Relaxed surfaces of Ni4Si5Al3 (R3m)

Miller indices refer to the conventional cell with roughly a = 3.9 Å, c = 37.8 Å. A slab's termination, or an adsorbate's site, needn't be the most stable one. Unless it was free, the lattice is the bulk crystal's, which may come from another functional.

A (0001) slab (3 Al, 4 Ni and 5 Si atoms), relaxed in RPBE with the first 8 atoms held:
12
Lattice="3.9097 0 0 -1.9548 3.3859 0 0 0 25.1362" pbc="T T F"
Si 0 0 5.854
Ni 0 2.257 6.459
Al 1.955 1.129 7.292
Si 0 2.257 8.89
Ni 1.955 1.129 9.696
Al 0 0 10.518
Si 1.955 1.129 12.107
Ni 0 0 12.931
Al 0 2.257 13.718
Si 0 0 15.327
Ni 0 2.257 16.146
Si 1.955 1.129 16.767

A (0001) slab with CO added as an adsorbate (9 Al, 1 C, 12 Ni, 1 O and 15 Si atoms), relaxed in RPBE with the first 24 atoms held:
38
Lattice="0 6.7718 0 -5.8645 3.3859 0 0 0 25.1362" pbc="T T F"
Si -1.955 1.129 5.872
Si -3.91 4.515 5.872
Si 0 4.515 5.872
Ni -3.91 2.257 6.495
Ni 0 2.257 6.495
Ni -1.955 5.643 6.495
Si 0 0 7.31
Si -1.955 3.386 7.31
Si -3.91 6.772 7.31
Al -3.91 2.257 8.93
Al 0 2.257 8.93
Al -1.955 5.643 8.93
Ni 0 0 9.705
Ni -1.955 3.386 9.705
Ni -3.91 6.772 9.705
Si -1.955 1.129 10.529
Si -3.91 4.515 10.529
Si 0 4.515 10.529
Al 0 0 12.118
Al -1.955 3.386 12.118
Al -3.91 6.772 12.118
Ni -1.955 1.129 12.94
Ni -3.91 4.515 12.94
Ni 0 4.515 12.94
Si -3.907 2.264 13.715
Si -0.006 2.254 13.681
Si -1.948 5.641 13.715
Al -1.902 1.156 15.321
Al -3.962 4.565 15.33
Al -5.844 7.827 15.329
Ni -1.954 5.63 16.159
Ni -3.918 9.033 16.159
Ni -0.018 2.246 16.456
Si -2.02 3.405 16.723
Si -0.013 6.702 16.724
Si -3.816 6.823 16.833
C -5.067 6.12 18.158
O -5.3 6.007 19.311

A (0001) slab with CO added as an adsorbate (9 Al, 1 C, 12 Ni, 1 O and 15 Si atoms), relaxed in RPBE with the first 24 atoms held:
38
Lattice="0 6.7718 0 -5.8645 3.3859 0 0 0 25.1362" pbc="T T F"
Si -1.955 1.129 5.872
Si -3.91 4.515 5.872
Si 0 4.515 5.872
Ni -3.91 2.257 6.495
Ni 0 2.257 6.495
Ni -1.955 5.643 6.495
Si 0 0 7.31
Si -1.955 3.386 7.31
Si -3.91 6.772 7.31
Al -3.91 2.257 8.93
Al 0 2.257 8.93
Al -1.955 5.643 8.93
Ni 0 0 9.705
Ni -1.955 3.386 9.705
Ni -3.91 6.772 9.705
Si -1.955 1.129 10.529
Si -3.91 4.515 10.529
Si 0 4.515 10.529
Al 0 0 12.118
Al -1.955 3.386 12.118
Al -3.91 6.772 12.118
Ni -1.955 1.129 12.94
Ni -3.91 4.515 12.94
Ni 0 4.515 12.94
Si 0 2.257 13.589
Si -3.91 2.257 13.722
Si -1.955 5.643 13.722
Al -1.85 1.191 15.339
Al 0 4.395 15.339
Al -4.015 4.576 15.339
Ni -3.91 2.259 16.156
Ni -1.955 5.645 16.156
Si -2.043 3.439 16.735
Si 0 6.67 16.735
Si -3.821 6.825 16.735
Ni 0 2.259 16.756
C 0 2.26 18.528
O 0 2.261 19.686

A (0001) slab with CO added as an adsorbate (9 Al, 1 C, 12 Ni, 1 O and 15 Si atoms), relaxed in RPBE with the first 24 atoms held:
38
Lattice="0 6.7718 0 -5.8645 3.3859 0 0 0 25.1362" pbc="T T F"
Si -1.955 1.129 5.872
Si -3.91 4.515 5.872
Si 0 4.515 5.872
Ni -3.91 2.257 6.495
Ni 0 2.257 6.495
Ni -1.955 5.643 6.495
Si 0 0 7.31
Si -1.955 3.386 7.31
Si -3.91 6.772 7.31
Al -3.91 2.257 8.93
Al 0 2.257 8.93
Al -1.955 5.643 8.93
Ni 0 0 9.705
Ni -1.955 3.386 9.705
Ni -3.91 6.772 9.705
Si -1.955 1.129 10.529
Si -3.91 4.515 10.529
Si 0 4.515 10.529
Al 0 0 12.118
Al -1.955 3.386 12.118
Al -3.91 6.772 12.118
Ni -1.955 1.129 12.94
Ni -3.91 4.515 12.94
Ni 0 4.515 12.94
Si -3.907 2.256 13.707
Si 0.001 2.259 13.707
Si -1.956 5.642 13.707
Al -1.96 1.131 15.331
Al -3.9 4.518 15.331
Al -5.863 7.89 15.331
Ni -3.897 2.25 16.176
Ni -1.963 5.636 16.177
Ni -5.862 5.654 16.177
Si -5.86 3.383 16.74
Si -1.953 3.384 16.722
Si -3.908 6.771 16.722
C -5.853 10.149 18.585
O -5.846 10.146 19.744

A (0001) slab (9 Al, 12 Ni and 15 Si atoms), relaxed in RPBE with the first 24 atoms held:
36
Lattice="0 6.7718 0 -5.8645 3.3859 0 0 0 25.1362" pbc="T T F"
Si -1.955 1.129 5.872
Si -3.91 4.515 5.872
Si 0 4.515 5.872
Ni -3.91 2.257 6.495
Ni 0 2.257 6.495
Ni -1.955 5.643 6.495
Si 0 0 7.31
Si -1.955 3.386 7.31
Si -3.91 6.772 7.31
Al -3.91 2.257 8.93
Al 0 2.257 8.93
Al -1.955 5.643 8.93
Ni 0 0 9.705
Ni -1.955 3.386 9.705
Ni -3.91 6.772 9.705
Si -1.955 1.129 10.529
Si -3.91 4.515 10.529
Si 0 4.515 10.529
Al 0 0 12.118
Al -1.955 3.386 12.118
Al -3.91 6.772 12.118
Ni -1.955 1.129 12.94
Ni -3.91 4.515 12.94
Ni 0 4.515 12.94
Si -3.91 2.257 13.729
Si 0 2.257 13.73
Si -1.955 5.643 13.729
Al -1.955 1.129 15.341
Al -3.91 4.515 15.341
Al 0 4.514 15.341
Ni -3.91 2.257 16.182
Ni 0 2.257 16.182
Ni -1.955 5.643 16.182
Si 0 0 16.768
Si -1.955 3.386 16.768
Si -3.909 6.772 16.768
